Relaxed structures from a DFT study of P on Ga's site at the As core of the 90° Shockley partial in GaAs (F-43m)

They can include metastable forms and reference structures, such as a clean host or a free molecule. Learned potentials proposed many of the starting structures, and made any amorphous part.

The defect in the dipole's cell (As288Ga287P), relaxed in r2SCAN:
576
Lattice="19.6274 -19.6999 0.0151 21.968 19.6999 -0.0305 0 0 16.0337" pbc="T T T"
As 20.431 -16.824 0.015
Ga 22.724 -15.995 0.013
As 15.675 -13.539 0.016
As 22.626 -13.537 0.008
Ga 17.999 -12.713 0.014
As 10.981 -10.267 0.02
As 17.969 -10.253 0.009
Ga 20.291 -9.435 0.005
As 20.327 -6.976 0.004
As 27.216 -6.974 -0.003
Ga 22.646 -6.152 -0.001
Ga 29.519 -6.167 0.019
Ga 8.596 -6.118 0.017
As 36.21 -3.774 -0.005
As 8.503 -3.662 0.018
As 29.607 -3.703 0.019
Ga 3.808 -2.866 0.018
Ga 18.192 -2.869 -0.003
As 18.535 -0.424 -0.004
Ga 1.103 0.416 0.027
Ga 35.836 0.373 -0.011
As 35.428 2.818 0.035
As 21.141 2.871 -0.01
Ga 37.746 3.702 0.002
Ga 16.639 3.751 -0.005
As 30.618 6.049 0
As 16.709 6.186 0.002
As 23.581 6.162 -0.008
Ga 32.941 6.94 0.002
Ga 19.001 6.992 -0.006
Ga 25.911 6.975 -0.006
As 12.131 9.415 -0.017
As 19.021 9.439 0.001
As 25.947 9.435 -0.005
Ga 14.425 10.213 0.021
Ga 21.317 10.266 -0.007
Ga 28.275 10.254 0.005
As 21.278 12.721 -0.006
As 28.248 12.72 -0.007
Ga 16.676 13.477 -0.01
Ga 23.581 13.544 -0.011
As 23.471 15.999 -0.017
Ga 18.836 16.808 -0.015
As 3.444 -0.416 0.081
Ga 7.907 0.397 0.059
Ga 30.599 3.54 0.063
As 14.396 12.654 0.063
Ga 31.904 -2.862 0.274
Ga 13.885 0.618 0.266
As 32.652 -0.514 0.834
Ga 11.642 0.609 1.301
Ga 12.179 -6.052 1.942
As 12.241 -3.57 1.851
As 28.824 -0.472 1.94
Ga 24.335 0.425 1.922
As 10.969 2.931 1.894
Ga 8.704 7.013 1.943
As 16.979 -16.822 2.02
Ga 19.284 -15.988 2.02
As 19.17 -13.535 2.014
As 26.046 -13.505 1.987
Ga 14.472 -12.746 2.022
Ga 21.477 -12.716 2.01
As 14.468 -10.263 2.011
As 21.441 -10.26 2.006
As 28.308 -10.255 1.986
Ga 30.616 -9.501 1.998
Ga 9.818 -9.395 2.026
Ga 16.803 -9.433 2.015
Ga 23.743 -9.432 2.005
As 30.611 -7.073 2.004
As 16.843 -6.965 2.018
As 23.772 -6.98 2.002
As 9.829 -6.902 2.015
Ga 19.18 -6.152 2.009
Ga 26.077 -6.171 1.997
As 5.024 -3.671 2.028
As 19.31 -3.691 2.012
As 26.171 -3.715 1.993
Ga 21.647 -2.857 1.994
Ga 28.472 -2.923 2.004
Ga 14.684 -2.81 1.976
As 34.847 -0.661 1.97
As 21.977 -0.409 1.975
Ga 17.497 0.411 2.024
Ga 39.254 0.421 1.972
As 4.237 2.872 2.002
As 17.715 2.868 1.999
As 24.638 2.873 1.976
Ga 34.137 3.564 2.033
Ga 20.016 3.7 1.996
Ga 27.011 3.667 1.989
Ga 6.492 3.753 1.961
Ga 13.211 3.82 1.966
As 27.09 6.135 1.988
As 34.103 6.068 2.004
As 13.269 6.239 1.998
As 20.126 6.155 1.998
Ga 29.446 6.917 2.017
Ga 15.572 6.986 2.005
Ga 22.432 6.989 1.996
As 15.578 9.423 2.02
As 22.47 9.447 1.999
As 29.468 9.412 2
Ga 17.867 10.244 2.004
Ga 24.784 10.273 1.996
As 17.827 12.693 2.006
As 24.759 12.733 1.996
Ga 20.112 13.527 1.999
Ga 27.079 13.568 1.999
As 19.997 15.98 1.989
Ga 22.279 16.817 1.984
As 21.947 19.273 1.984
Ga 32.894 -6.287 2.115
Ga 35.159 -3.073 2.074
Ga 7.345 -2.793 2.065
As 15.208 -0.4 2.056
Ga 4.646 0.423 2.068
As 31.707 2.742 2.133
As 32.882 -3.862 2.243
As 7.029 -0.34 2.204
Ga 31.096 0.33 2.477
As 11.753 -0.361 3.631
Ga 11.192 -2.75 3.912
Ga 27.657 0.4 3.885
Ga 9.857 3.8 3.923
As 9.845 6.232 3.939
As 20.437 -16.825 4.024
Ga 22.73 -15.997 4.024
As 15.684 -13.539 4.019
As 22.619 -13.546 4.015
Ga 18.005 -12.715 4.017
Ga 24.91 -12.723 4.007
As 10.983 -10.259 4.026
As 17.975 -10.257 4.014
As 24.866 -10.276 4.006
Ga 27.161 -9.477 3.995
Ga 13.307 -9.385 4.005
Ga 20.294 -9.439 4.01
As 20.33 -6.982 4.008
As 27.16 -7.044 4.001
As 13.325 -6.897 3.983
Ga 29.469 -6.328 4.006
Ga 22.643 -6.153 4.003
Ga 15.683 -6.108 4.019
Ga 8.673 -6.002 4.025
As 29.467 -3.914 3.992
As 22.761 -3.697 3.997
As 15.779 -3.642 4.027
As 8.699 -3.494 4.032
Ga 3.782 -2.879 4.021
Ga 25.074 -2.874 3.99
Ga 18.162 -2.848 4.012
As 3.438 -0.423 4.019
As 25.352 -0.421 3.962
As 38.153 -0.43 3.974
Ga 1.119 0.419 4
Ga 14.052 0.395 4.044
Ga 20.866 0.422 4.01
Ga 35.81 0.413 3.974
As 28.149 2.828 4.014
As 14.283 2.869 3.953
As 21.152 2.873 3.995
As 35.433 2.851 4.011
As 7.573 2.997 3.99
Ga 16.578 3.683 3.997
Ga 23.482 3.706 3.984
Ga 37.759 3.705 3.989
As 16.679 6.139 4.007
As 23.594 6.167 3.992
Ga 32.941 6.949 4.008
Ga 12.135 7.016 4
Ga 18.978 6.962 4.001
Ga 25.924 6.991 3.989
As 12.128 9.444 4.005
As 19.008 9.415 4.005
As 25.968 9.46 3.994
Ga 14.438 10.191 4.036
Ga 21.305 10.252 4.003
Ga 28.302 10.296 3.997
As 21.269 12.707 4.003
As 28.307 12.781 3.995
Ga 16.701 13.452 4.042
Ga 23.57 13.534 3.998
As 23.452 15.988 3.992
Ga 18.873 16.812 4.008
As 36.275 -3.809 4.082
As 18.52 -0.405 4.067
Ga 30.567 3.614 4.105
As 30.598 6.098 4.062
As 14.426 12.618 4.075
Ga 31.682 -3.046 4.235
Ga 8.066 0.607 4.291
As 31.146 -0.651 4.784
Ga 10.306 0.597 5.327
As 28.836 -0.625 5.761
As 10.939 2.921 5.904
As 16.967 -16.823 6.029
Ga 19.277 -15.994 6.029
As 19.165 -13.539 6.025
As 26.043 -13.506 6.025
Ga 14.513 -12.698 6.02
Ga 21.473 -12.723 6.022
As 21.433 -10.267 6.018
As 28.308 -10.262 5.999
As 14.488 -10.231 6.007
Ga 30.609 -9.485 6.026
Ga 9.818 -9.388 6.027
Ga 16.82 -9.421 6.015
Ga 23.734 -9.444 6.008
As 30.605 -7.056 6.032
As 16.856 -6.963 6.009
As 23.755 -6.995 6.01
As 9.828 -6.898 6.028
Ga 19.189 -6.151 6.011
Ga 26.059 -6.205 6.005
Ga 12.176 -6.05 6.007
As 26.124 -3.759 6.003
As 4.997 -3.701 6.018
As 19.315 -3.696 6.004
As 12.229 -3.563 6.005
Ga 28.421 -3.028 5.973
Ga 35.088 -2.95 6.034
Ga 21.649 -2.864 6.002
Ga 7.304 -2.812 6.016
As 34.805 -0.484 5.962
As 21.975 -0.416 6.005
Ga 24.287 0.442 5.974
Ga 39.299 0.424 5.972
As 4.232 2.874 6.017
As 17.693 2.866 6.007
As 24.613 2.886 5.995
Ga 13.229 3.711 5.968
Ga 20.009 3.689 5.997
Ga 26.967 3.706 5.981
Ga 34.246 3.696 6.033
Ga 6.497 3.753 6.02
As 20.12 6.149 6.005
As 13.255 6.161 5.988
As 27.073 6.166 6.001
As 34.159 6.157 6.01
Ga 8.708 6.999 5.961
Ga 15.553 6.954 6.015
Ga 22.431 6.978 5.998
Ga 29.415 6.985 6.028
As 15.575 9.395 6.037
As 22.466 9.436 6.005
As 29.455 9.457 6.014
Ga 17.871 10.208 6.02
Ga 24.781 10.259 6.001
As 17.849 12.649 6.031
As 24.749 12.718 6.001
Ga 20.122 13.523 6.014
Ga 27.066 13.544 5.996
As 20.022 15.981 6.013
Ga 22.3 16.822 6.007
As 22.005 19.284 5.994
Ga 32.903 -6.3 6.088
Ga 14.642 -2.78 6.055
As 6.745 -0.403 6.097
Ga 4.462 0.41 6.062
Ga 17.323 0.42 6.067
As 31.918 2.827 6.118
As 32.876 -3.868 6.165
As 14.93 -0.33 6.194
Ga 32.571 0.445 6.421
As 10.197 -0.388 7.637
Ga 27.842 0.425 7.848
Ga 10.815 -2.775 7.913
As 25.468 -0.417 7.92
Ga 35.93 0.391 7.918
Ga 9.872 3.769 7.925
As 20.434 -16.826 8.037
Ga 22.725 -15.997 8.033
As 15.683 -13.529 8.029
As 22.625 -13.54 8.026
Ga 18.006 -12.708 8.031
Ga 24.907 -12.68 8.017
As 10.981 -10.247 8.036
As 17.971 -10.248 8.026
As 24.878 -10.237 8.015
Ga 13.316 -9.412 8.014
Ga 20.292 -9.433 8.022
Ga 27.182 -9.439 8.002
As 20.325 -6.975 8.021
As 27.201 -6.992 8.011
As 13.356 -6.94 7.99
Ga 22.641 -6.153 8.015
Ga 29.505 -6.207 8.027
Ga 8.596 -6.115 8.035
Ga 15.706 -6.138 8.017
As 36.235 -3.797 8.02
As 8.503 -3.659 8.036
As 15.833 -3.682 8.011
As 22.759 -3.692 8.011
As 29.558 -3.75 8.014
Ga 3.813 -2.869 8.042
Ga 18.192 -2.868 8.015
Ga 25.076 -2.862 7.998
As 18.532 -0.423 8.013
As 38.227 -0.436 7.989
Ga 20.851 0.423 7.994
As 35.451 2.829 8.021
As 7.628 2.877 8.001
As 21.137 2.872 8.006
As 28.174 2.862 7.956
As 14.358 3 8.005
Ga 30.577 3.64 8.043
Ga 23.465 3.71 7.998
Ga 37.764 3.714 8.012
Ga 16.64 3.75 8.014
As 30.597 6.119 8.022
As 9.84 6.203 7.96
As 16.709 6.186 8.022
As 23.579 6.165 8.008
Ga 12.137 6.978 7.99
Ga 19.003 6.988 8.016
Ga 25.907 6.981 8.007
Ga 32.938 6.966 8.007
As 12.132 9.41 8.001
As 19.024 9.434 8.029
As 25.945 9.441 8.011
Ga 14.43 10.198 8.041
Ga 21.32 10.263 8.014
Ga 28.271 10.263 8.022
As 21.281 12.718 8.02
As 28.246 12.726 8.011
Ga 16.689 13.461 8.018
Ga 23.584 13.542 8.013
As 23.475 15.997 8.013
Ga 18.854 16.8 8.012
As 3.451 -0.418 8.111
Ga 1.113 0.416 8.068
Ga 7.905 0.396 8.077
As 14.407 12.636 8.082
Ga 31.869 -3.037 8.212
Ga 13.887 0.617 8.284
As 32.438 -0.644 8.673
Ga 11.643 0.608 9.319
As 34.694 -0.615 9.779
As 12.242 -3.569 9.869
As 28.738 -0.464 9.902
Ga 24.315 0.429 9.941
As 10.969 2.93 9.911
As 16.984 -16.817 10.038
Ga 19.291 -15.985 10.04
As 19.171 -13.533 10.033
As 26.046 -13.506 10.005
Ga 14.475 -12.741 10.032
Ga 21.478 -12.715 10.028
As 14.468 -10.26 10.026
As 21.441 -10.26 10.024
As 28.306 -10.258 10.003
Ga 30.614 -9.509 10.015
Ga 9.818 -9.391 10.046
Ga 16.804 -9.431 10.032
Ga 23.743 -9.432 10.022
As 30.604 -7.081 10.02
As 16.842 -6.964 10.036
As 23.77 -6.98 10.018
As 9.83 -6.899 10.035
Ga 19.18 -6.152 10.028
Ga 26.074 -6.172 10.011
Ga 12.18 -6.05 9.961
As 19.308 -3.692 10.032
As 26.163 -3.714 10.003
Ga 35.107 -3.032 10.031
Ga 21.645 -2.858 10.016
Ga 28.465 -2.929 10.006
Ga 14.685 -2.809 9.995
As 21.965 -0.409 9.997
Ga 17.5 0.41 10.045
Ga 39.241 0.427 10.024
As 4.239 2.871 10.022
As 17.715 2.868 10.018
As 24.629 2.875 9.991
Ga 34.156 3.587 10.006
Ga 20.017 3.697 10.017
Ga 26.998 3.677 9.985
Ga 6.493 3.753 9.979
Ga 13.211 3.82 9.984
As 27.084 6.143 10.004
As 34.1 6.082 10.005
As 13.269 6.239 10.016
As 20.128 6.152 10.019
Ga 29.433 6.942 10.04
Ga 8.704 7.01 9.961
Ga 15.573 6.986 10.027
Ga 22.434 6.987 10.015
As 15.578 9.423 10.046
As 22.472 9.444 10.02
As 29.463 9.43 10.026
Ga 17.866 10.245 10.032
Ga 24.786 10.271 10.017
As 17.825 12.696 10.04
As 24.762 12.731 10.018
Ga 20.112 13.527 10.024
Ga 27.081 13.567 10.022
As 19.995 15.981 10.023
Ga 22.278 16.818 10.014
As 21.938 19.274 10.025
Ga 32.891 -6.315 10.125
As 5.027 -3.672 10.052
Ga 7.348 -2.793 10.085
As 15.21 -0.399 10.075
Ga 4.652 0.423 10.093
As 31.698 2.797 10.082
As 32.863 -3.883 10.234
As 7.034 -0.339 10.225
Ga 30.98 0.442 10.262
As 11.755 -0.362 11.65
Ga 11.193 -2.751 11.931
Ga 27.645 0.407 11.892
Ga 35.61 0.418 11.928
Ga 9.859 3.801 11.941
As 20.44 -16.823 12.044
Ga 22.733 -15.994 12.043
As 15.674 -13.544 12.034
As 22.62 -13.542 12.033
Ga 18 -12.718 12.034
Ga 24.912 -12.719 12.024
As 10.982 -10.27 12.044
As 17.972 -10.26 12.031
As 24.869 -10.271 12.023
Ga 27.164 -9.47 12.012
Ga 13.305 -9.391 12.024
Ga 20.293 -9.44 12.028
As 20.331 -6.983 12.026
As 27.164 -7.034 12.016
As 13.324 -6.902 12.001
Ga 29.473 -6.317 12.021
Ga 22.645 -6.153 12.022
Ga 15.681 -6.111 12.038
Ga 8.675 -6.004 12.046
As 29.468 -3.894 12.002
As 22.768 -3.697 12.016
As 15.779 -3.644 12.046
Ga 3.784 -2.877 12.042
Ga 25.084 -2.874 12.011
Ga 18.161 -2.85 12.033
As 3.438 -0.423 12.042
As 25.348 -0.42 11.977
As 38.018 -0.427 11.975
Ga 1.119 0.421 12.026
Ga 20.87 0.42 12.037
As 28.131 2.831 12.012
As 14.284 2.869 11.971
As 21.154 2.871 12.016
As 35.416 2.863 11.997
As 7.575 2.998 12.008
Ga 16.578 3.683 12.016
Ga 23.484 3.704 12.004
Ga 37.761 3.701 11.999
As 16.68 6.138 12.027
As 9.846 6.234 11.958
As 23.595 6.165 12.013
Ga 32.942 6.935 12.023
Ga 12.136 7.019 12.018
Ga 18.978 6.961 12.021
Ga 25.925 6.988 12.01
As 12.127 9.447 12.025
As 19.009 9.415 12.026
As 25.97 9.457 12.016
Ga 21.306 10.251 12.023
Ga 28.303 10.296 12.025
As 21.27 12.707 12.024
As 28.309 12.781 12.018
Ga 23.571 13.532 12.018
As 23.454 15.987 12.014
Ga 18.835 16.826 12.021
As 36.211 -3.741 12.077
As 8.701 -3.496 12.051
As 18.522 -0.407 12.09
Ga 14.053 0.395 12.062
Ga 30.542 3.599 12.076
As 30.597 6.087 12.074
Ga 14.434 10.202 12.058
As 14.411 12.635 12.104
Ga 16.674 13.497 12.051
Ga 31.692 -3.045 12.226
Ga 8.072 0.609 12.31
As 31.148 -0.587 12.527
Ga 10.309 0.599 13.346
As 28.906 -0.589 13.729
As 10.941 2.923 13.922
As 16.954 -16.82 14.044
Ga 19.271 -15.994 14.045
As 19.161 -13.539 14.042
As 26.045 -13.502 14.042
Ga 14.499 -12.72 14.04
Ga 21.472 -12.721 14.039
As 21.436 -10.264 14.035
As 28.308 -10.256 14.016
As 14.479 -10.248 14.024
Ga 30.607 -9.477 14.044
Ga 9.819 -9.4 14.047
Ga 16.813 -9.431 14.033
Ga 23.739 -9.437 14.026
As 16.853 -6.97 14.026
As 23.767 -6.985 14.027
As 9.829 -6.908 14.047
Ga 19.188 -6.155 14.028
Ga 26.074 -6.188 14.025
Ga 12.176 -6.055 14.025
As 5 -3.702 14.036
As 19.319 -3.699 14.022
As 26.16 -3.738 14.021
As 12.229 -3.567 14.023
Ga 28.468 -2.998 14.005
Ga 21.656 -2.865 14.022
Ga 7.306 -2.812 14.033
As 21.992 -0.418 14.029
As 34.593 -0.41 14.006
Ga 24.311 0.437 14.006
Ga 39.231 0.425 13.966
As 4.235 2.877 14.034
As 17.694 2.864 14.025
As 24.62 2.882 14.016
Ga 34.259 3.644 14.05
Ga 13.23 3.714 13.985
Ga 20.011 3.687 14.016
Ga 26.975 3.698 14.003
Ga 6.499 3.756 14.037
As 20.122 6.147 14.023
As 34.141 6.116 14.029
As 13.255 6.164 14.005
As 27.078 6.157 14.021
Ga 8.709 7.004 13.978
Ga 15.552 6.96 14.031
Ga 22.432 6.977 14.017
As 22.468 9.435 14.023
As 29.46 9.436 14.035
Ga 17.864 10.224 14.029
Ga 24.783 10.256 14.02
As 17.834 12.672 14.033
As 24.751 12.715 14.019
Ga 20.112 13.531 14.025
Ga 27.067 13.544 14.015
As 20 15.989 14.019
Ga 22.283 16.828 14.015
As 21.96 19.287 13.993
As 30.595 -7.044 14.053
Ga 32.881 -6.266 14.114
Ga 35.005 -2.934 14.054
Ga 14.641 -2.782 14.072
As 6.749 -0.403 14.113
Ga 4.469 0.413 14.076
Ga 17.323 0.419 14.086
As 31.922 2.733 14.07
Ga 29.425 6.956 14.057
As 15.572 9.403 14.054
As 32.804 -3.823 14.222
As 14.93 -0.332 14.213
P 32.297 0.323 14.35
As 10.197 -0.389 15.654
Ga 10.814 -2.776 15.93
As 25.52 -0.424 15.942
Ga 27.916 0.416 15.912
Ga 9.872 3.771 15.941
Ga 24.909 -12.675 16.033
As 24.884 -10.229 16.032
Ga 13.314 -9.422 16.032
Ga 27.189 -9.425 16.02
As 13.355 -6.948 16.007
Ga 15.704 -6.142 16.033
As 15.832 -3.685 16.027
As 22.772 -3.692 16.028
Ga 25.094 -2.865 16.018
As 38.169 -0.434 15.977
Ga 20.855 0.421 16.011
As 28.184 2.85 15.982
As 7.63 2.878 16.017
As 14.358 3 16.021
Ga 23.471 3.708 16.019
As 9.84 6.206 15.977
Ga 12.137 6.982 16.006
